Relaxed point defects in Sm2CuLiO2Se2 (P-4m2)

Each is one defect in a periodic cell, named by the atoms that it adds and removes. Nearby atoms may have rearranged, and its site needn't be the most stable one. Unless it was free, the lattice is the bulk crystal's, which may come from another functional.

Se in place of one Sm atom (Cu8Li8O16Se17Sm15, charge -4, atomic moments summing to 0.7 μB), loosely relaxed in r2SCAN:
64
Lattice="-7.9263 -7.9263 0 7.9263 -7.9263 0 0 -7.9263 8.7786" pbc="T T T"
O 0 -7.934 0.078
O -1.994 -5.945 0.089
O 2.001 -5.942 0.084
O 0.002 -3.954 0.078
Sm 0.016 -10.003 1.14
Sm -3.96 -9.91 1.119
Sm 3.966 -9.898 1.087
Sm 4.067 -5.955 1.112
Sm -4.054 -5.931 1.123
Sm -0.006 -1.882 1.139
Sm 0.005 -5.945 1.218
Se 0.022 -13.874 2.476
Se 2.178 -16.119 2.841
Se -2.174 -11.644 2.843
Se 2.247 -11.541 2.849
Se -5.96 -11.905 2.903
Se 5.987 -11.948 2.914
Se 5.68 -8.254 2.852
Se -1.963 -7.905 2.91
Se 1.943 -7.869 2.903
Cu 2.038 -13.859 3.848
Cu -2.016 -13.885 3.865
Li -0.037 -15.675 4.203
Li 0.043 -12.069 4.202
Li 0.011 -19.798 4.407
Cu -5.905 -13.859 4.444
Li -3.991 -11.834 4.413
Li 4.015 -11.81 4.421
Li -3.935 -7.989 4.411
Li 3.911 -7.995 4.424
Li -0.001 -7.944 4.406
Cu 2.004 -17.889 4.483
Cu 5.896 -13.881 4.474
Cu 5.909 -9.992 4.504
Cu -2.015 -9.856 4.473
Cu 2.01 -9.815 4.515
Se -3.787 -13.873 5.77
Se 3.755 -13.865 5.753
Se -0.002 -17.753 5.863
Se -0.007 -9.99 5.861
Se 0.004 -5.945 5.889
Se -3.963 -9.91 5.988
Se 3.963 -9.902 6.024
Se -0.027 -13.869 6.12
Sm -1.928 -19.832 7.626
Sm 1.945 -19.839 7.614
Sm -5.977 -15.826 7.632
Sm 1.953 -15.817 7.642
Sm 6.002 -15.832 7.609
Sm -1.945 -11.924 7.647
Sm -1.955 -15.826 7.662
Sm 1.964 -11.913 7.658
O 5.778 -13.872 8.538
O 0.008 -19.656 8.601
O -5.771 -13.866 8.563
O 0.004 -8.082 8.599
O 1.984 -17.8 8.738
O 3.945 -15.846 8.733
O -3.937 -11.888 8.745
O -1.973 -9.937 8.743
O -1.978 -17.807 8.772
O -3.941 -15.853 8.774
O 3.948 -11.889 8.765
O 1.989 -9.936 8.767

Li in place of one O atom (Cu8Li9O15Se16Sm16, charge +1), loosely relaxed in r2SCAN:
64
Lattice="-7.9263 -7.9263 0 7.9263 -7.9263 0 0 -7.9263 8.7786" pbc="T T T"
O -0.003 -15.819 0.017
O -3.989 -11.873 0.022
O -0.003 -11.92 0.018
O -2.008 -9.892 0.011
O 1.956 -9.918 0.018
O 5.918 -9.92 0.011
O -0.026 -7.93 0.016
O 3.939 -7.938 0.023
O 1.953 -5.943 0.021
O 5.907 -5.943 0.008
O -0.026 -3.956 0.015
O 1.955 -1.968 0.015
Sm 3.933 -9.96 1.144
Sm -3.996 -9.849 1.141
Sm -0.065 -13.87 1.219
Sm -0.021 -9.923 1.184
Sm -0.049 -5.942 1.155
Sm 3.936 -5.942 1.184
Sm -0.021 -1.964 1.183
Sm -3.943 -5.945 1.597
Se -2 -15.871 2.861
Se 1.964 -15.831 2.868
Se -1.998 -11.87 2.86
Se 1.964 -11.913 2.869
Se 5.903 -11.881 2.898
Se -5.998 -11.85 2.851
Se 1.928 -7.962 2.85
Se -2.023 -7.938 2.898
Li -4.002 -11.833 4.34
Li 3.924 -7.978 4.341
Cu 1.86 -5.943 4.285
Cu -2.018 -17.807 4.43
Cu 1.949 -17.829 4.408
Li -0.024 -15.846 4.398
Cu -1.955 -13.869 4.353
Cu 1.964 -13.871 4.429
Cu 5.929 -13.871 4.419
Li -0.023 -11.892 4.399
Li 7.898 -11.886 4.406
Cu -2.017 -9.934 4.433
Cu 1.95 -9.91 4.406
Li -0.028 -7.928 4.405
Li 3.929 -15.884 4.451
Li 3.929 -11.856 4.45
Se -4.03 -13.868 5.72
Se -0.032 -17.825 5.918
Se -0.03 -13.868 5.922
Se 3.937 -13.869 5.925
Se -3.998 -9.92 5.937
Se -0.029 -9.912 5.919
Se 3.928 -9.892 5.935
Se -0.01 -5.944 5.931
Sm -2.006 -19.823 7.644
Sm 1.921 -19.761 7.569
Sm -6.005 -15.904 7.568
Sm -1.952 -15.888 7.611
Sm 1.972 -15.851 7.643
Sm 5.921 -15.842 7.643
Sm -1.954 -11.85 7.612
Sm 1.971 -11.888 7.641
Li -3.923 -13.872 7.975
O -4.03 -15.703 8.743
O -4.03 -12.035 8.747
O -2.069 -13.87 8.755

Li in place of one O atom (Cu8Li9O15Se16Sm16, charge +3), loosely relaxed in r2SCAN:
64
Lattice="-7.9263 -7.9263 0 7.9263 -7.9263 0 0 -7.9263 8.7786" pbc="T T T"
O 0.009 -11.886 0.043
O 1.997 -9.915 0.004
O -6.03 -9.801 0
O 6.147 -9.623 0.036
O 6.147 -6.232 0.034
O 1.998 -5.937 0.003
O 0.011 -3.966 0.043
Li 5.814 -7.928 0.821
Sm -3.936 -9.893 1.123
Sm -3.938 -5.958 1.122
Sm -0.001 -9.87 1.169
Sm 3.918 -9.945 1.164
Sm -0.001 -5.982 1.168
Sm 3.918 -5.907 1.163
Sm 0.063 -13.677 1.346
Sm 0.067 -2.175 1.345
Se 1.926 -15.854 2.792
Se -2.002 -7.925 2.844
Se -5.929 -11.931 2.88
Se -1.973 -11.885 2.872
Se 1.994 -11.853 2.878
Se 5.954 -11.893 2.873
Se 2.018 -7.926 2.854
Se -1.901 -15.853 3.061
Cu 1.951 -13.869 4.325
Cu -5.974 -9.911 4.325
Li -4.033 -7.926 4.29
Li 0.018 -7.927 4.323
Li -3.964 -15.852 4.409
Li -3.953 -11.904 4.384
Li 3.973 -11.873 4.382
Li 0.013 -11.84 4.424
Cu -1.98 -9.888 4.377
Cu 1.981 -9.871 4.425
Cu -1.981 -5.964 4.377
Cu 1.98 -5.984 4.428
Li 0.014 -4.014 4.424
Cu -1.941 -17.894 4.475
Li 0.09 -15.854 4.489
Cu -1.941 -13.812 4.475
Se 0.049 -17.883 5.935
Se -3.965 -13.851 5.923
Se 3.934 -13.869 5.863
Se 0.048 -13.825 5.935
Se -3.991 -9.905 5.864
Se 3.964 -9.922 5.922
Se -0.013 -9.844 5.935
Se -0.017 -6.009 5.937
Sm 5.772 -15.856 7.115
Sm -5.745 -15.852 7.477
Sm -1.928 -19.855 7.643
Sm 1.98 -19.832 7.628
Sm -1.921 -15.852 7.584
Sm 1.99 -15.852 7.634
Sm 1.981 -11.872 7.627
Sm -1.924 -11.85 7.643
O -1.962 -17.85 8.75
O -3.916 -15.852 8.731
O -1.962 -13.855 8.75
O 0.016 -15.852 8.769
O 4.036 -15.852 8.777
O -6.033 -13.978 8.778
O -3.929 -11.865 8.763
O 3.997 -11.912 8.764

Li in place of one O atom (Cu8Li9O15Se16Sm16, charge -1), relaxed in r2SCAN:
64
Lattice="-7.9263 -7.9263 0 7.9263 -7.9263 0 0 -7.9263 8.7786" pbc="T T T"
O -1.96 -13.871 0.025
O -3.956 -11.894 0.002
O -5.92 -9.907 0.013
O 2.006 -9.909 0.011
O 0.019 -7.955 0.044
O -3.944 -7.926 0.011
O 3.971 -7.921 0.001
O 1.986 -5.945 0.025
O -3.944 -3.965 0.01
O 0.019 -3.935 0.043
O -1.967 -5.945 0.057
Sm 0.028 -10.019 1.116
Sm 0.027 -1.872 1.116
Sm -3.945 -9.906 1.168
Sm 3.981 -9.911 1.166
Sm -3.942 -5.945 1.247
Sm 0.004 -5.945 1.193
Sm 3.967 -5.945 1.168
Sm -0.065 -13.873 1.588
Se 1.977 -15.847 2.841
Se 1.975 -11.895 2.839
Se 5.941 -11.78 2.834
Se -1.985 -8.039 2.835
Se -1.969 -15.877 2.879
Se -5.905 -11.893 2.864
Se -1.971 -11.871 2.877
Se 2.022 -7.926 2.862
Cu -2.136 -5.946 4.063
Cu -1.899 -13.872 4.339
Cu 1.923 -13.87 4.319
Li 7.921 -11.825 4.325
Li -0.005 -7.993 4.324
Li -3.947 -15.841 4.418
Li 0.017 -15.835 4.437
Cu -5.895 -13.872 4.388
Li -3.947 -11.904 4.418
Li 0.015 -11.907 4.435
Li 3.962 -11.908 4.359
Cu -5.937 -9.911 4.39
Cu 1.989 -9.906 4.389
Li -3.964 -7.909 4.362
Cu -1.963 -17.793 4.458
Cu -1.963 -9.953 4.458
Se -0.1 -5.946 5.686
Se 0.026 -17.829 5.93
Se -3.948 -13.873 5.947
Se 3.929 -13.87 5.914
Se -3.957 -9.906 5.914
Se 0.026 -9.913 5.929
Se 3.968 -9.914 5.913
Se -0.038 -13.87 6.002
Sm 2.102 -19.767 7.532
Sm -5.824 -15.902 7.533
Sm -1.999 -19.833 7.604
Sm 1.984 -15.847 7.637
Sm 5.928 -15.835 7.604
Sm 1.984 -11.895 7.638
Sm -1.941 -15.837 7.653
Sm -1.941 -11.906 7.652
Li 0.184 -21.796 7.965
O 0.075 -23.595 8.683
O 0.075 -20 8.683
O -1.95 -17.881 8.763
O -1.95 -9.862 8.762

Li in place of one O atom (Cu8Li9O15Se16Sm16, charge +2, atomic moments summing to 0.4 μB), relaxed in r2SCAN:
64
Lattice="-7.9263 -7.9263 0 7.9263 -7.9263 0 0 -7.9263 8.7786" pbc="T T T"
O 0.022 -15.79 0.012
O -3.992 -11.873 0.024
O 0.021 -11.948 0.013
O -2.016 -9.89 0.014
O 5.911 -9.923 0.015
O -0.024 -7.931 0.016
O 3.934 -7.939 0.025
O 1.953 -5.943 0.019
O 5.899 -5.944 0.028
O -0.024 -3.953 0.015
Sm 3.918 -9.955 1.143
Sm -4.008 -9.856 1.142
Sm -0.018 -9.92 1.18
Sm -0.033 -5.942 1.164
Sm 3.919 -5.943 1.196
Sm -0.016 -1.965 1.179
Sm -0.13 -13.869 1.252
Sm -3.874 -5.943 1.636
Se -5.997 -11.835 2.843
Se 1.931 -7.976 2.845
Se -1.999 -15.874 2.861
Se 1.974 -15.815 2.868
Se -1.997 -11.869 2.86
Se 1.971 -11.932 2.868
Se 5.913 -11.878 2.901
Se -2.014 -7.941 2.901
Cu -1.965 -13.869 4.346
Li -4.003 -11.832 4.337
Li 3.923 -7.977 4.339
Cu 1.859 -5.942 4.261
Cu -2.015 -17.806 4.436
Cu 1.952 -17.826 4.416
Li -0.021 -15.842 4.398
Cu 5.931 -13.872 4.427
Li -0.021 -11.898 4.399
Li 7.905 -11.879 4.403
Cu -2.014 -9.936 4.438
Cu 1.953 -9.915 4.412
Li -0.021 -7.935 4.402
Li 3.935 -15.881 4.455
Cu 1.966 -13.873 4.457
Li 3.935 -11.86 4.455
Se -4.052 -13.866 5.72
Se -0.031 -17.822 5.918
Se -0.045 -13.869 5.926
Se 3.952 -13.871 5.932
Se -3.993 -9.917 5.937
Se -0.028 -9.916 5.918
Se 3.932 -9.894 5.935
Se -0.001 -5.944 5.926
Sm 1.91 -19.711 7.523
Sm -6.017 -15.953 7.52
Sm -2.015 -19.825 7.645
Sm -1.943 -15.886 7.618
Sm 1.97 -15.837 7.629
Sm 5.911 -15.842 7.645
Sm -1.945 -11.852 7.617
Sm 1.971 -11.901 7.629
Li -3.876 -13.869 7.967
O 1.955 -17.846 8.77
O -4.083 -15.643 8.752
O -2.063 -13.869 8.776
O -4.083 -12.094 8.754
O 1.956 -9.892 8.767

Li in place of one Se atom (Cu8Li9O16Se15Sm16, charge +1), loosely relaxed in r2SCAN:
64
Lattice="-7.9263 -7.9263 0 7.9263 -7.9263 0 0 -7.9263 8.7786" pbc="T T T"
O -1.985 -13.868 0.003
O -0.002 -11.878 0.01
O 3.947 -11.875 0.004
O -5.939 -9.905 0.006
O 1.986 -9.916 0.008
O -3.978 -7.939 0.007
O -0.002 -0.01 0.007
Sm -0.004 -9.875 1.122
Sm -0.007 -5.951 1.149
Sm -3.939 -5.945 1.117
Sm 3.931 -5.947 1.102
Sm -0.005 -2.009 1.118
Sm -0.001 -13.873 1.193
Sm -3.955 -9.907 1.191
Sm 3.968 -9.906 1.192
Se -5.963 -11.919 2.812
Se 5.964 -11.915 2.816
Se -1.966 -7.903 2.818
Se 1.965 -7.899 2.816
Se -1.967 -15.821 2.891
Se 1.959 -15.802 2.893
Se -1.967 -11.923 2.89
Se 1.962 -11.94 2.894
Li -3.954 -15.822 4.348
Li 3.955 -15.821 4.347
Li -3.956 -11.919 4.349
Cu -5.965 -9.899 4.32
Cu -1.969 -9.914 4.339
Cu 1.962 -9.917 4.324
Cu 5.957 -9.903 4.338
Li -0.007 -15.835 4.422
Cu -5.932 -13.872 4.393
Cu 5.928 -13.872 4.383
Li -0.006 -11.909 4.424
Li 3.957 -11.919 4.35
Li 0.001 -7.918 4.365
Li 0.002 -3.973 4.369
Cu 1.684 -13.872 4.624
Cu -1.683 -13.873 4.654
Se -3.972 -9.905 5.847
Se 3.954 -9.901 5.848
Se 0 -17.843 5.883
Se -3.916 -13.87 5.884
Se 3.918 -13.87 5.88
Se -0.001 -9.894 5.882
Se 0 -5.948 5.904
Li 0.035 -13.868 7.214
Sm 2.084 -11.794 7.549
Sm -1.958 -19.828 7.614
Sm 1.962 -19.826 7.619
Sm 2.084 -15.954 7.554
Sm -2.089 -15.939 7.557
Sm -5.96 -15.84 7.626
Sm 5.965 -15.838 7.619
Sm -2.086 -11.812 7.555
O -0.005 -15.772 8.554
O -1.936 -13.874 8.603
O 1.923 -13.873 8.573
O -0.003 -11.973 8.559
O -3.952 -19.805 8.772
O -1.987 -17.842 8.777
O 5.936 -17.831 8.774
O 3.974 -15.864 8.772
O -5.939 -13.868 8.776

Li in place of one Se atom (Cu8Li9O16Se15Sm16, charge +3), loosely relaxed in r2SCAN:
64
Lattice="-7.9263 -7.9263 0 7.9263 -7.9263 0 0 -7.9263 8.7786" pbc="T T T"
O -3.948 -11.872 0.024
O 3.942 -11.874 0.023
O -5.933 -9.895 0.033
O -1.993 -9.912 0.028
O 1.993 -9.917 0.033
O 5.932 -9.901 0.028
O -3.985 -7.939 0.024
O 3.979 -7.941 0.025
Sm -0.001 -13.87 1.138
Sm -0.002 -9.857 1.113
Sm -3.926 -5.942 1.105
Sm 3.918 -5.941 1.1
Sm -0.001 -2.029 1.114
Sm -3.961 -9.905 1.223
Sm 3.965 -9.91 1.225
Sm -0.01 -5.94 1.351
Se 1.957 -7.915 2.849
Se -1.982 -15.869 2.861
Se 1.979 -15.849 2.865
Se -5.972 -11.899 2.85
Se -1.981 -11.876 2.859
Se 1.979 -11.889 2.864
Se 5.97 -11.899 2.851
Se -1.959 -7.916 2.851
Cu -2.332 -13.871 4.088
Cu 2.338 -13.869 4.115
Li -0.002 -15.918 4.266
Li -0.002 -11.828 4.266
Li 0.001 -19.774 4.418
Cu -1.983 -17.833 4.392
Cu 1.975 -17.825 4.387
Cu -5.933 -13.87 4.406
Cu 5.924 -13.871 4.391
Li 3.999 -11.852 4.384
Li -3.996 -11.849 4.379
Cu -1.984 -9.911 4.389
Cu 1.975 -9.915 4.386
Li -3.928 -7.963 4.386
Li 0 -7.968 4.415
Li 3.93 -7.966 4.381
Se -0.004 -17.723 5.897
Se -3.886 -13.869 5.888
Se 3.899 -13.869 5.902
Se -0.006 -10.019 5.893
Se -3.968 -9.91 5.897
Se 3.959 -9.906 5.897
Se -0.001 -5.944 5.892
Sm -1.966 -19.822 7.635
Sm 1.967 -19.819 7.629
Sm -2.103 -15.956 7.617
Sm 2.105 -15.969 7.611
Sm -5.96 -15.846 7.629
Sm 5.96 -15.846 7.631
Sm -2.1 -11.786 7.619
Sm 2.102 -11.772 7.615
Li 0.025 -13.871 7.669
O 0.001 -15.742 8.601
O -1.9 -13.872 8.625
O 1.897 -13.872 8.594
O 0 -11.994 8.602
O -0.001 -19.798 8.774
O -5.935 -13.87 8.764
O 5.934 -13.872 8.771
O -0.002 -7.942 8.774

Li in place of one Se atom (Cu8Li9O16Se15Sm16, charge -1), loosely relaxed in r2SCAN:
64
Lattice="-7.9263 -7.9263 0 7.9263 -7.9263 0 0 -7.9263 8.7786" pbc="T T T"
O -0.004 -15.862 0.017
O -1.952 -13.871 0.02
O 1.948 -13.871 0.018
O -0.002 -11.877 0.017
Sm -0.003 -9.857 1.089
Sm -0.002 -5.946 1.076
Sm 0 -2.032 1.082
Sm 0 -13.87 1.215
Sm -3.961 -9.905 1.162
Sm 3.965 -9.907 1.163
Sm -3.993 -5.947 1.153
Sm 3.988 -5.947 1.162
Se -5.978 -11.88 2.799
Se 5.977 -11.881 2.799
Se -1.95 -7.938 2.798
Se 1.949 -7.939 2.799
Se -1.992 -15.832 2.864
Se 1.993 -15.823 2.87
Se -1.996 -11.909 2.866
Se 1.996 -11.923 2.871
Cu -1.967 -17.799 4.348
Cu 1.958 -17.792 4.341
Cu 1.958 -9.95 4.342
Cu -1.967 -9.943 4.35
Cu -1.899 -5.946 4.26
Cu 1.901 -5.946 4.259
Li 0 -19.789 4.376
Li -3.98 -11.932 4.364
Li 3.984 -11.935 4.364
Li 0.001 -7.953 4.373
Li -3.944 -7.88 4.36
Li 3.949 -7.884 4.359
Li -0.007 -15.62 4.463
Li -0.007 -12.12 4.464
Cu -1.879 -13.868 5.02
Cu 1.87 -13.872 5.013
Se -0.002 -17.79 5.869
Se -4.227 -13.874 5.911
Se 4.221 -13.873 5.91
Se -3.969 -9.904 5.855
Se -0.002 -9.947 5.868
Se 3.957 -9.906 5.856
Se -0.001 -5.945 5.883
Li -0.001 -13.871 6.558
Sm -1.949 -19.824 7.618
Sm 1.949 -19.825 7.614
Sm -2.095 -15.851 7.554
Sm 2.1 -15.85 7.553
Sm -5.978 -15.846 7.619
Sm 5.976 -15.846 7.619
Sm -2.09 -11.894 7.554
Sm 2.093 -11.895 7.554
O 0 -15.758 8.553
O -0.001 -11.986 8.558
O -1.985 -17.81 8.744
O 1.983 -17.814 8.748
O -2.019 -13.873 8.726
O 2.023 -13.873 8.728
O -1.986 -9.934 8.745
O 1.986 -9.931 8.748
O -3.92 -19.814 8.777
O 3.916 -19.815 8.774
O -4.011 -15.854 8.773
O 4.007 -15.856 8.777

Li in place of one Se atom (Cu8Li9O16Se15Sm16, charge -3, atomic moments summing to 0.9 μB), loosely relaxed in r2SCAN:
64
Lattice="-7.9263 -7.9263 0 7.9263 -7.9263 0 0 -7.9263 8.7786" pbc="T T T"
O 0.003 -15.839 0.005
O -1.952 -13.872 0.045
O 1.958 -13.871 0.017
O 0.002 -11.905 0.005
O -2.023 -5.946 0.018
O 2.021 -5.945 0.04
Sm -3.966 -9.907 1.107
Sm 0.001 -9.917 1.14
Sm 3.96 -9.911 1.107
Sm -0.004 -5.945 1.098
Sm 0.002 -1.975 1.141
Sm 0.008 -13.872 1.231
Sm -3.988 -5.944 1.154
Sm 3.986 -5.945 1.172
Se -2.013 -15.909 2.808
Se 2.013 -15.928 2.768
Se -5.956 -11.873 2.83
Se 5.939 -11.872 2.825
Se -2.013 -11.837 2.809
Se 2.013 -11.815 2.769
Se -1.988 -7.947 2.823
Se 1.969 -7.944 2.829
Cu -1.919 -5.946 4.251
Cu 1.914 -5.944 4.269
Cu 1.955 -17.807 4.384
Li -3.942 -15.826 4.374
Li 3.905 -15.806 4.386
Li 0.039 -15.665 4.421
Li 0.04 -12.077 4.424
Li -3.942 -11.916 4.374
Li 3.905 -11.938 4.389
Cu -1.985 -9.923 4.377
Cu 1.956 -9.934 4.384
Cu 5.941 -9.894 4.378
Li -0.009 -7.926 4.357
Li -0.009 -3.963 4.359
Cu -1.9 -13.868 4.91
Cu 1.934 -13.872 5.099
Se -0.017 -17.864 5.879
Se -4.195 -13.87 5.899
Se 4.241 -13.873 5.93
Se -3.974 -9.903 5.877
Se -0.018 -9.873 5.878
Se 3.952 -9.91 5.878
Se 0 -5.944 5.876
Li -0.016 -13.872 6.16
Sm -1.957 -19.833 7.614
Sm 1.965 -19.83 7.6
Sm -5.96 -15.839 7.599
Sm -1.975 -15.82 7.559
Sm 1.978 -15.816 7.583
Sm 5.968 -15.838 7.615
Sm -1.974 -11.925 7.56
Sm 1.979 -11.927 7.583
O -1.975 -17.833 8.727
O 1.974 -17.842 8.722
O -3.978 -15.838 8.737
O -3.979 -11.905 8.736
O -1.974 -9.91 8.727
O 1.975 -9.9 8.721
O -0.005 -15.87 8.773
O 3.985 -15.838 8.752
O -0.004 -11.872 8.772
O 3.986 -11.905 8.751

Li in place of one Se atom (Cu8Li9O16Se15Sm16, charge +2, atomic moments summing to 0.4 μB), loosely relaxed in r2SCAN:
64
Lattice="-7.9263 -7.9263 0 7.9263 -7.9263 0 0 -7.9263 8.7786" pbc="T T T"
O -3.953 -11.88 0.002
O 3.949 -11.878 0.007
O -5.937 -9.904 0.01
O -1.99 -9.91 0.007
O 1.99 -9.913 0.012
O 5.936 -9.907 0.006
O -3.976 -7.937 0.008
O 3.974 -7.936 0.004
Sm -0.001 -13.872 1.147
Sm -0.002 -9.865 1.111
Sm -3.934 -5.944 1.106
Sm 3.923 -5.943 1.102
Sm -0.001 -2.024 1.111
Sm -3.961 -9.908 1.191
Sm 3.965 -9.909 1.193
Sm -0.007 -5.945 1.273
Se -5.971 -11.9 2.83
Se 5.967 -11.899 2.833
Se -1.959 -7.917 2.834
Se 1.956 -7.916 2.831
Se -1.967 -15.857 2.868
Se 1.969 -15.835 2.871
Se -1.972 -11.887 2.868
Se 1.966 -11.906 2.871
Cu -2.246 -13.871 4.185
Cu 2.213 -13.87 4.236
Li 0.001 -19.793 4.399
Cu -1.968 -17.821 4.375
Cu 1.958 -17.812 4.363
Li -0.001 -15.746 4.409
Li -0.004 -11.996 4.409
Li -3.998 -11.866 4.364
Li 3.995 -11.875 4.365
Cu -1.969 -9.923 4.378
Cu 1.958 -9.93 4.365
Li 0.001 -7.951 4.399
Li -3.931 -7.94 4.366
Li 3.93 -7.95 4.362
Cu -1.973 -5.945 4.371
Cu 1.976 -5.945 4.379
Se -0.002 -17.77 5.885
Se -3.941 -13.871 5.887
Se 3.953 -13.871 5.894
Se -0.003 -9.971 5.887
Se -3.972 -9.907 5.874
Se 3.957 -9.906 5.873
Se 0.002 -5.946 5.9
Li 0.029 -13.872 7.517
Sm -1.964 -19.823 7.624
Sm 1.967 -19.822 7.621
Sm 2.088 -15.953 7.575
Sm -2.086 -15.943 7.582
Sm -5.957 -15.846 7.622
Sm 5.961 -15.847 7.621
Sm -2.086 -11.805 7.581
Sm 2.087 -11.792 7.574
O 0 -15.758 8.597
O -1.91 -13.873 8.618
O 1.906 -13.873 8.592
O -0.001 -11.984 8.598
O -0.001 -19.803 8.774
O -5.937 -13.871 8.765
O 5.936 -13.873 8.774
O -0.002 -7.94 8.772

Li in place of one Se atom (Cu8Li9O16Se15Sm16, charge -2, atomic moments summing to 0.4 μB), loosely relaxed in r2SCAN:
64
Lattice="-7.9263 -7.9263 0 7.9263 -7.9263 0 0 -7.9263 8.7786" pbc="T T T"
O -1.947 -13.872 0.017
O 1.947 -13.871 0.007
Sm -3.96 -9.906 1.143
Sm -0.002 -9.894 1.103
Sm 3.966 -9.909 1.143
Sm -3.99 -5.945 1.129
Sm -0.005 -5.944 1.089
Sm 3.991 -5.945 1.143
Sm -0.001 -1.996 1.102
Sm 0.003 -13.871 1.215
Se -1.98 -15.879 2.822
Se 1.983 -15.875 2.81
Se -5.963 -11.887 2.799
Se -1.98 -11.867 2.822
Se 1.985 -11.872 2.811
Se 5.957 -11.888 2.799
Se -1.968 -7.932 2.799
Se 1.963 -7.932 2.798
Cu 1.952 -17.802 4.35
Cu -1.913 -5.945 4.254
Cu 1.912 -5.945 4.259
Cu -1.964 -17.81 4.356
Li -3.929 -15.805 4.359
Li 3.921 -15.798 4.364
Li -3.929 -11.938 4.363
Li 3.921 -11.945 4.367
Cu -1.964 -9.935 4.357
Cu 1.952 -9.941 4.351
Li -0.001 -7.926 4.352
Li -0.001 -3.963 4.352
Li 0.008 -15.658 4.508
Li 0.009 -12.084 4.509
Cu -1.866 -13.87 5.128
Cu 1.866 -13.871 5.185
Se -0.006 -17.883 5.873
Se -4.223 -13.874 5.905
Se 4.23 -13.873 5.911
Se -3.971 -9.904 5.852
Se -0.006 -9.857 5.874
Se 3.957 -9.905 5.853
Se -0.002 -5.943 5.871
Li -0.011 -13.871 6.516
Sm -1.96 -19.828 7.607
Sm 1.957 -19.824 7.601
Sm -2.05 -15.858 7.55
Sm 2.049 -15.855 7.56
Sm -5.971 -15.843 7.602
Sm 5.967 -15.84 7.605
Sm -2.049 -11.886 7.551
Sm 2.049 -11.888 7.559
O -0.003 -15.788 8.621
O -0.002 -11.953 8.621
O -1.979 -17.827 8.736
O 1.98 -17.832 8.739
O -2.006 -13.873 8.727
O 2.009 -13.872 8.743
O -1.978 -9.916 8.736
O 1.98 -9.91 8.739
O -3.93 -19.819 8.761
O -0.002 -19.823 8.774
O 3.931 -19.817 8.755
O -3.996 -15.851 8.755
O 3.997 -15.85 8.761
O 7.924 -15.845 8.774

Li in place of one Se atom (Cu8Li9O16Se15Sm16, charge -4, atomic moments summing to 0.4 μB), loosely relaxed in r2SCAN:
64
Lattice="-7.9263 -7.9263 0 7.9263 -7.9263 0 0 -7.9263 8.7786" pbc="T T T"
O 0.002 -15.833 0.008
O 0.003 -11.909 0.007
O -0.003 -7.989 0.029
O -0.004 -3.899 0.028
O -1.931 -13.871 0.066
O -2.074 -5.945 0.068
O 2.064 -5.945 0.106
Sm -0.008 -5.944 1.024
Sm -3.972 -9.899 1.096
Sm 3.954 -9.917 1.096
Sm 0.007 -9.931 1.15
Sm -4.02 -5.946 1.163
Sm 4.014 -5.944 1.188
Sm 0.006 -1.958 1.151
Sm 0.022 -13.872 1.256
Se 2.019 -15.98 2.721
Se 2.019 -11.773 2.723
Se -2.023 -15.909 2.825
Se -5.947 -11.866 2.841
Se 5.912 -11.857 2.826
Se -2.025 -11.834 2.823
Se -2.012 -7.959 2.824
Se 1.98 -7.958 2.842
Cu -1.926 -5.944 4.198
Li -0.021 -7.914 4.339
Cu 1.903 -5.947 4.251
Li -0.022 -3.977 4.341
Cu 1.956 -17.809 4.404
Li -3.947 -15.841 4.377
Li 3.862 -15.794 4.398
Li 0.097 -15.641 4.381
Li 0.096 -12.101 4.384
Li -3.948 -11.901 4.377
Li 3.862 -11.949 4.4
Cu -2.011 -9.909 4.378
Cu 1.957 -9.937 4.405
Cu 5.917 -9.906 4.379
Cu -1.868 -13.868 4.785
Cu 1.972 -13.871 5.168
Se -0.032 -17.858 5.873
Se -4.174 -13.87 5.875
Se 4.281 -13.871 5.949
Se -3.982 -9.9 5.897
Se -0.034 -9.879 5.872
Se 3.949 -9.914 5.898
Se -0.004 -5.945 5.888
Li -0.019 -13.873 6.118
Sm -1.961 -19.832 7.626
Sm 1.964 -19.824 7.596
Sm -5.963 -15.844 7.598
Sm -1.952 -15.784 7.572
Sm 1.966 -15.78 7.604
Sm 5.964 -15.839 7.629
Sm -1.954 -11.96 7.57
Sm 1.964 -11.962 7.604
O -1.973 -17.826 8.725
O 1.975 -17.839 8.703
O -3.98 -15.834 8.722
O -3.982 -11.908 8.724
O -1.974 -9.918 8.725
O 1.975 -9.904 8.704
O 1.954 -21.797 8.776
O -3.934 -19.828 8.765
O 3.992 -15.839 8.766
